Relaxed surfaces of YC3Nb2 (P63/mmc)

Miller indices refer to the conventional cell with roughly a = 3.2 Å, c = 16.8 Å. A slab's termination, or an adsorbate's site, needn't be the most stable one. Unless it was free, the lattice is the bulk crystal's, which may come from another functional.

A (10-16) slab (36 C, 24 Nb and 12 Y atoms), relaxed in r2SCAN:
72
Lattice="3.2516 0 0 0 23.7966 0 0 0 27.1979" pbc="T T F"
C 1.632 0.021 8.096
C 0.007 11.682 8.108
Nb 0.006 22.527 8.101
Nb 1.631 18.164 8.201
C 0.003 10.426 8.284
Y 0.006 2.066 8.529
Y 1.631 13.88 8.546
C 1.631 16.247 8.528
C 1.632 3.818 9.063
Nb 1.632 8.943 9.407
C 0.006 18.802 9.42
Nb 0.005 5.187 9.489
C 1.632 6.937 9.659
Nb 0.005 16.335 9.996
C 0.006 21.868 10.028
Nb 1.632 20.315 10.076
C 0.005 14.223 10.289
Y 0.005 11.847 10.63
Y 1.632 23.749 10.601
C 0.006 9.303 10.768
C 0.006 1.736 10.976
Nb 1.632 3.148 11.24
Nb 0.006 7.176 11.408
C 0.006 4.871 11.537
C 1.632 16.703 11.662
Nb 1.632 14.417 11.873
Nb 0.006 18.311 12.058
C 1.632 19.866 12.081
C 1.631 12.254 12.358
Y 1.632 9.802 12.57
Y 0.006 21.704 12.574
C 1.632 7.305 12.796
C 1.632 23.5 13.032
Nb 0.006 1.22 13.205
Nb 1.632 5.156 13.311
C 1.632 2.887 13.541
C 0.005 14.707 13.609
Nb 0.006 12.438 13.839
Nb 1.632 16.375 13.945
C 0.006 17.891 14.118
C 0.006 10.289 14.354
Y 0.006 7.792 14.58
Y 1.632 19.687 14.575
C 0.006 5.34 14.792
C 0.006 21.525 15.068
Nb 1.632 23.08 15.092
Nb 0.006 3.177 15.277
C 0.006 0.891 15.488
C 1.631 12.723 15.612
Nb 1.631 10.418 15.742
Nb 0.006 14.447 15.909
C 1.632 15.858 16.173
C 1.632 8.292 16.382
Y 1.632 5.748 16.519
Y 0.006 17.642 16.548
C 1.633 3.371 16.861
C 1.632 19.523 17.121
Nb 0.006 21.076 17.073
Nb 1.633 1.259 17.153
C 0.006 10.658 17.49
Nb 0.006 8.651 17.742
Nb 1.631 12.407 17.661
C 1.632 22.589 17.728
C 0.005 13.776 18.086
C 0.007 1.347 18.621
Y 0.007 3.714 18.604
Y 1.631 15.528 18.62
C 1.632 7.168 18.865
Nb 0.007 23.227 18.948
C 1.63 5.912 19.041
Nb 1.632 18.864 19.048
C 0.006 17.574 19.053

A (10-10) slab (24 C, 16 Nb and 8 Y atoms), relaxed in r2SCAN:
48
Lattice="3.2516 0 0 0 16.7572 0 0 0 29.38" pbc="T T F"
C 0 12.568 8.044
Nb 1.626 11.232 8.763
Nb 1.626 13.904 8.763
C 0 9.985 9.551
C 0 15.151 9.551
Y 1.626 0.042 10.361
Y 1.626 8.337 10.361
C 1.626 12.568 10.474
C 0 1.617 11.447
C 0 6.761 11.447
Nb 0 11.108 11.464
Nb 0 14.028 11.464
C 1.626 9.974 12.309
C 1.626 15.162 12.309
Nb 1.626 2.67 12.436
Nb 1.626 5.709 12.436
C 0 4.189 13.244
Y 0 8.409 13.286
C 0 12.568 13.259
Y 0 16.727 13.286
C 1.626 1.605 14.208
C 1.626 6.773 14.208
Nb 1.626 11.171 14.219
Nb 1.626 13.965 14.219
Nb 0 2.792 15.161
Nb 0 5.587 15.161
C 0 9.984 15.172
C 0 15.152 15.172
Y 1.626 0.03 16.094
C 1.626 4.189 16.121
Y 1.626 8.348 16.094
C 1.626 12.568 16.136
Nb 0 11.048 16.944
Nb 0 14.088 16.944
C 0 1.595 17.071
C 0 6.783 17.071
Nb 1.626 2.729 17.916
Nb 1.626 5.649 17.916
C 1.626 9.996 17.933
C 1.626 15.14 17.933
C 0 4.189 18.906
Y 0 8.421 19.019
Y 0 16.715 19.019
C 1.626 1.606 19.829
C 1.626 6.772 19.829
Nb 0 2.853 20.617
Nb 0 5.525 20.617
C 1.626 4.189 21.336

A (11-28) slab (48 C, 32 Nb and 16 Y atoms), relaxed in r2SCAN:
96
Lattice="5.632 0 0 0 21.2126 0 0 0 25.1066" pbc="T T F"
Nb 0.774 3.182 7.806
Nb 4.858 13.788 7.806
Y 5.589 6.852 7.919
C 0.799 8.964 7.906
Y 0.043 17.458 7.919
C 4.833 19.57 7.906
C 0.014 1.45 8.261
C 4.827 4.279 8.261
C 5.618 12.056 8.261
C 0.805 14.886 8.261
Nb 4.796 9.82 8.693
Nb 0.836 20.426 8.693
C 3.816 7.967 8.974
C 1.816 18.573 8.974
Nb 3.859 2.215 9.142
Nb 1.773 12.822 9.142
Y 2.879 5.651 9.222
Y 2.753 16.258 9.222
C 1.906 3.345 9.537
C 3.726 13.951 9.537
C 2.752 0.329 9.559
Nb 1.896 8.86 9.565
C 2.88 10.936 9.559
Nb 3.736 19.467 9.565
C 0.975 6.913 10.193
C 4.657 17.519 10.193
Nb 1.035 1.448 10.341
Nb 4.597 12.055 10.341
Y 0.026 4.661 10.562
C 5.617 9.911 10.622
Y 5.606 15.267 10.562
C 0.015 20.517 10.622
C 4.668 2.33 10.968
Nb 4.757 7.776 11.041
C 0.964 12.937 10.968
Nb 0.875 18.382 11.041
C 3.755 5.917 11.475
C 1.877 16.523 11.475
Nb 3.713 0.39 11.596
Nb 1.919 10.996 11.596
Y 2.819 3.658 11.899
Y 2.813 14.264 11.899
C 2.824 8.926 12.008
C 2.808 19.533 12.008
Nb 1.9 6.866 12.213
Nb 3.732 17.472 12.213
C 1.876 1.35 12.306
C 3.756 11.957 12.306
C 0.94 4.909 12.801
C 4.692 15.516 12.801
Nb 4.716 10 12.893
Nb 0.916 20.607 12.893
C 0.008 7.939 13.099
C 5.624 18.546 13.099
Y 5.629 2.602 13.208
Y 0.003 13.208 13.208
Nb 4.735 5.869 13.511
Nb 0.897 16.476 13.511
C 4.693 0.342 13.632
C 0.939 10.949 13.632
C 3.78 3.929 14.138
Nb 1.941 9.09 14.066
C 1.852 14.535 14.138
Nb 3.691 19.696 14.066
Y 2.79 1.598 14.545
C 2.801 6.955 14.485
Y 2.842 12.205 14.545
C 2.831 17.561 14.485
Nb 1.781 4.811 14.765
Nb 3.851 15.417 14.765
C 3.791 9.953 14.914
C 1.841 20.559 14.914
C 0.064 5.93 15.548
Nb 4.712 8.005 15.542
C 5.568 16.537 15.548
Nb 0.92 18.612 15.542
C 0.91 2.915 15.57
C 4.722 13.521 15.57
Y 5.569 0.608 15.885
Y 0.063 11.214 15.885
Nb 4.589 4.044 15.965
Nb 1.043 14.651 15.965
C 1 8.899 16.133
C 4.632 19.505 16.133
Nb 1.98 7.046 16.414
Nb 3.652 17.652 16.414
C 3.621 1.98 16.845
C 2.802 4.81 16.845
C 2.011 12.586 16.845
C 2.83 15.416 16.845
C 3.615 7.902 17.201
Y 2.773 10.014 17.187
C 2.017 18.509 17.201
Y 2.859 20.621 17.187
Nb 2.042 3.078 17.301
Nb 3.59 13.684 17.301

A (10-14) slab (30 C, 20 Nb and 10 Y atoms), relaxed in r2SCAN:
60
Lattice="3.2516 0 0 0 20.1912 0 0 0 26.17" pbc="T T F"
Nb 1.626 10.622 7.843
C 0 16.244 7.807
Y 0 14.04 8.231
C 1.626 1.933 8.306
Y 0 3.775 8.258
C 1.626 5.733 8.517
Nb 0 0.338 8.613
C 1.626 8.797 8.587
Nb 0 7.095 8.667
C 1.626 19.086 8.696
Nb 1.626 16.836 8.823
C 0 11.424 8.906
C 1.626 14.725 9.9
Nb 0 9.439 10.185
C 0 0.394 10.664
Y 1.626 2.254 10.736
Y 1.626 12.356 10.657
C 0 4.11 10.807
Nb 1.626 5.499 10.816
C 0 7.267 10.757
C 0 17.355 10.831
Nb 1.626 19.065 10.8
Nb 0 15.222 11.3
C 1.626 9.926 11.479
C 0 13.202 12.329
Nb 1.626 7.892 12.479
C 1.626 18.991 13.009
Y 0 0.67 13.085
Nb 0 4 13.119
C 1.626 5.724 13.076
Y 0 10.765 13.085
C 1.626 15.807 13.094
Nb 0 17.531 13.051
C 1.626 2.54 13.161
Nb 1.626 13.639 13.691
C 0 8.329 13.841
C 1.626 11.605 14.691
Nb 0 6.309 14.87
C 0 4.176 15.339
Nb 1.626 2.466 15.37
C 0 14.263 15.413
Nb 1.626 16.032 15.354
C 0 17.421 15.363
Y 1.626 19.277 15.434
C 0 0.945 15.506
Y 1.626 9.175 15.513
Nb 0 12.092 15.985
C 1.626 6.806 16.27
Nb 1.626 4.695 17.347
C 0 10.107 17.264
C 1.626 2.445 17.474
Nb 0 14.436 17.503
Nb 0 1.002 17.557
C 1.626 12.734 17.583
C 1.626 15.798 17.653
Y 0 7.491 17.939
Y 0 17.756 17.912
C 1.626 19.598 17.864
Nb 1.626 10.909 18.327
C 0 5.287 18.363

A (10-11) slab (24 C, 16 Nb and 8 Y atoms), relaxed in r2SCAN with the first 19 atoms held:
48
Lattice="3.2516 0 0 1.6258 16.9922 0 0 0 27.7968" pbc="T T F"
C 3.252 3.198 11.816
C 1.626 9.095 11.855
C 1.626 0.521 12.318
Y 3.252 7.329 12.51
C 1.626 14.138 12.702
C 1.626 5.564 13.165
C 3.252 11.461 13.204
Nb 3.252 1.478 13.43
Nb 3.252 4.296 13.904
Nb 1.626 9.896 13.893
Y 3.252 15.592 13.898
Nb 1.626 12.715 14.367
C 1.626 2.731 14.593
C 3.252 8.628 14.632
C 3.252 0.055 15.095
Y 1.626 6.863 15.287
C 3.252 13.671 15.479
C 3.252 5.097 15.942
C 1.626 10.994 15.981
C 3.252 12.328 8.037
Y 3.252 16.75 8.315
Nb 1.626 10.89 8.542
Nb 1.626 13.575 8.89
C 3.252 9.536 9.107
C 3.252 0.962 9.546
Y 1.626 7.772 9.631
C 3.252 14.718 9.87
C 3.252 6.029 10.426
C 1.626 11.95 10.426
Nb 1.626 1.872 10.777
Y 1.626 16.018 11.101
Nb 1.626 4.826 11.232
Nb 3.252 10.329 11.185
Nb 3.252 13.178 11.619
Nb 1.626 1.016 16.135
Nb 1.626 3.887 16.63
Nb 3.252 9.375 16.557
Y 1.626 15.135 16.895
Nb 3.252 12.322 17.089
C 3.252 2.323 17.36
C 1.626 8.174 17.357
C 3.252 16.703 17.859
C 1.626 13.056 18.032
Y 3.252 6.463 18.176
C 1.626 4.722 18.684
Nb 3.252 0.756 18.844
Nb 3.252 3.379 19.28
C 1.626 1.96 19.777

A (11-26) slab (48 C, 32 Nb and 16 Y atoms), relaxed in r2SCAN:
96
Lattice="5.632 0 0 0 19.3898 0 0 0 26.5407" pbc="T T F"
Y 0.093 0.139 7.543
Nb 3.546 6.145 7.817
Nb 4.867 15.994 7.871
C 1.93 7.155 8.198
C 0.779 17.208 8.168
C 1.831 1.297 8.484
C 2.841 4.46 8.501
C 5.629 14.325 8.521
C 0.83 11.186 8.588
Y 0.102 8.975 8.804
Y 2.782 18.548 8.97
Nb 3.477 2.385 9.199
Nb 4.814 12.097 9.236
Nb 1.059 5.431 9.258
Nb 1.8 15.145 9.322
C 4.696 6.629 9.467
C 4.663 0.587 9.639
C 3.734 16.325 9.574
C 3.839 10.363 9.811
C 5.527 3.597 9.965
C 2.882 13.37 9.971
Nb 0.818 1.608 10.315
Y 2.858 8.114 10.293
Nb 1.892 11.304 10.261
Y 5.616 17.785 10.432
Nb 3.869 4.823 10.554
Nb 4.623 14.553 10.598
C 1.863 5.825 11.049
C 2.796 2.752 11.082
C 0.981 9.448 11.131
C 0.008 12.465 11.148
C 0.982 15.518 11.109
C 1.864 19.132 11.223
Y 0.017 7.262 11.787
Nb 4.758 10.411 11.819
Nb 3.731 0.715 11.863
Y 2.829 16.941 11.873
Nb 0.901 3.987 11.953
Nb 1.948 13.687 11.991
C 4.707 5.033 12.502
C 5.612 1.977 12.628
C 3.769 8.658 12.559
C 3.773 14.725 12.564
C 4.695 18.35 12.624
C 2.843 11.694 12.668
Nb 1.911 9.672 13.146
Nb 0.968 19.379 13.132
Y 2.83 6.427 13.23
Y 0.014 16.114 13.311
Nb 3.784 3.162 13.409
Nb 4.727 12.869 13.395
C 2.796 1.174 13.913
C 1.879 4.191 13.917
C 0.027 10.847 13.873
C 0.957 7.816 13.977
C 0.953 13.883 13.982
C 1.891 17.509 14.039
Nb 4.764 8.854 14.549
Nb 3.717 18.554 14.588
Nb 0.915 2.437 14.678
Y 0.013 5.6 14.668
Nb 1.942 12.13 14.722
Y 2.833 15.279 14.754
C 4.68 3.409 15.318
C 3.798 7.024 15.432
C 2.824 10.076 15.393
C 3.797 13.093 15.41
C 5.612 0.4 15.459
C 4.679 16.717 15.491
Nb 1.807 7.988 15.942
Nb 1.053 17.718 15.987
Y 2.8 4.756 16.108
Nb 3.634 1.543 16.226
Y 0.042 14.427 16.247
Nb 4.708 11.237 16.28
C 0.066 9.171 16.569
C 2.711 18.945 16.575
C 1.023 12.178 16.73
C 1.847 2.565 16.902
C 0.918 6.216 16.967
C 1.88 15.912 17.073
Nb 4.616 7.396 17.218
Nb 0.661 0.766 17.342
Nb 1.998 10.444 17.305
Nb 3.875 17.11 17.283
Y 5.598 3.993 17.571
Y 2.918 13.566 17.736
C 2.813 8.216 18.02
C 3.646 11.356 17.952
C 0.025 18.081 18.04
C 4.647 1.854 18.057
C 4.746 15.386 18.343
C 3.595 5.334 18.373
Nb 2.051 6.548 18.67
Nb 0.73 16.396 18.723
Y 2.909 3.012 18.998
